Relaxed crystal structures

BiCuOS (P4/nmm), relaxed in rev-vdW-DF2:
{"group": "P4/nmm", "origin": 2, "cell": {"a": 3.876, "c": 8.585}, "sites": [["Bi", "2c", 0.25, 0.25, 0.1496], ["Cu", "2b", 0.75, 0.25, 0.5], ["O", "2a", 0.75, 0.25, 0], ["S", "2c", 0.25, 0.25, 0.6668]]}

BiCuS2 (Pnma), relaxed in rev-vdW-DF2:
{"group": "Pnma", "cell": {"a": 6.238, "b": 3.925, "c": 14.383}, "sites": [["Bi", "4c", 0.2333, 0.25, 0.0607], ["Cu", "4c", 0.757, 0.75, 0.1714], ["S", "4c", 0.6407, 0.25, 0.0984], ["S", "4c", 0.1232, 0.75, 0.1798]]}

Bi2Pd3S6 (P-3m1), relaxed in rev-vdW-DF2:
{"group": "P-3m1", "cell": {"a": 7.166, "c": 5.305}, "sites": [["Bi", "2d", "1/3", "2/3", 0.5727], ["Pd", "3e", 0.5, 0, 0], ["S", "6i", 0.1732, 0.8268, 0.2375]]}

BiIn2AsS2 (P3m1), relaxed in rev-vdW-DF2:
{"group": "P3m1", "cell": {"a": 3.985, "c": 12.266}, "sites": [["S", "1a", 0, 0, 0], ["In", "1b", "1/3", "2/3", 0.0907], ["In", "1b", "1/3", "2/3", 0.3206], ["S", "1a", 0, 0, 0.4159], ["Bi", "1c", "2/3", "1/3", 0.6537], ["As", "1b", "1/3", "2/3", 0.779]]}

Bi3Ga4S4 (P312), relaxed in rev-vdW-DF2:
{"group": "P312", "cell": {"a": 7.287, "c": 13.458}, "sites": [["Bi", "6l", 0.3331, 0.0001, 0.4338], ["Ga", "2i", "2/3", "1/3", 0.0913], ["Ga", "6l", 0.1654, 0.3315, 0.0915], ["S", "2g", 0, 0, 0.1738], ["S", "6l", 0.5009, -0.0003, 0.1711]]}

PbBiCuO2S (P4/nmm), relaxed in rev-vdW-DF2:
{"group": "P4/nmm", "origin": 2, "cell": {"a": 3.929, "c": 13.733}, "sites": [["Pb", "2c", 0.25, 0.25, 0.8973], ["Bi", "2c", 0.25, 0.25, 0.2844], ["Cu", "2b", 0.75, 0.25, 0.5], ["O", "4f", 0.75, 0.25, 0.1919], ["S", "2c", 0.25, 0.25, 0.6022]]}

BiCuSnO2S (P4/nmm), relaxed in rev-vdW-DF2:
{"group": "P4/nmm", "origin": 2, "cell": {"a": 3.864, "c": 13.471}, "sites": [["Sn", "2c", 0.25, 0.25, 0.905], ["Bi", "2c", 0.25, 0.25, 0.2761], ["Cu", "2b", 0.75, 0.25, 0.5], ["O", "4f", 0.75, 0.25, 0.1794], ["S", "2c", 0.25, 0.25, 0.6069]]}

SrBiCuO2S (P4/nmm), relaxed in optB86b-vdW:
{"group": "P4/nmm", "origin": 2, "cell": {"a": 3.977, "c": 13.498}, "sites": [["Bi", "2c", 0.25, 0.25, 0.8933], ["Sr", "2c", 0.25, 0.25, 0.289], ["Cu", "2b", 0.75, 0.25, 0.5], ["O", "4f", 0.75, 0.25, 0.1771], ["S", "2c", 0.25, 0.25, 0.6009]]}

YBiSeS2 (R3m), relaxed in rev-vdW-DF2:
{"group": "R3m", "cell": {"a": 4.034, "c": 28.034}, "sites": [["Bi", "3a", 0, 0, 0.4022], ["Y", "3a", 0, 0, 0.6046], ["S", "3a", 0, 0, -0.002], ["S", "3a", 0, 0, 0.226], ["Se", "3a", 0, 0, 0.7929]]}
